Relaxed crystal structures

RbSbSe2 (P-1), relaxed in r2SCAN+rVV10:
{"group": "P-1", "cell": {"a": 6.763, "b": 6.743, "c": 7.199, "alpha": 107.3, "beta": 113.69, "gamma": 93.23}, "sites": [["Rb", "2i", 0.3531, 0.6554, 0.2297], ["Sb", "2i", 0.9069, 0.0823, 0.2404], ["Se", "2i", 0.2773, 0.1493, 0.2266], ["Se", "2i", 0.8867, 0.7236, 0.2981]]}

KAsSe2 (C2/c), relaxed in r2SCAN+rVV10:
{"group": "C2/c", "cell": {"a": 8.544, "b": 9.708, "c": 6.845, "beta": 119.3}, "sites": [["K", "4e", 0, 0.1528, 0.25], ["As", "4e", 0, 0.5713, 0.25], ["Se", "8f", 0.2073, 0.4233, 0.2108]]}

KAsSe2 (P-1), relaxed in r2SCAN+rVV10:
{"group": "P-1", "cell": {"a": 6.395, "b": 6.465, "c": 6.821, "alpha": 114.75, "beta": 102.98, "gamma": 97.11}, "sites": [["K", "2i", 0.1788, 0.3525, 0.21], ["As", "2i", 0.42, 0.0716, 0.7542], ["Se", "2i", 0.2264, 0.9034, 0.3159], ["Se", "2i", 0.326, 0.7118, 0.7653]]}

KAsSe2 (C2/c), relaxed in r2SCAN:
{"group": "C2/c", "cell": {"a": 8.654, "b": 9.926, "c": 6.888, "beta": 119.32}, "sites": [["K", "4e", 0, 0.152, 0.25], ["As", "4e", 0, 0.5683, 0.25], ["Se", "8f", 0.2043, 0.4241, 0.21]]}
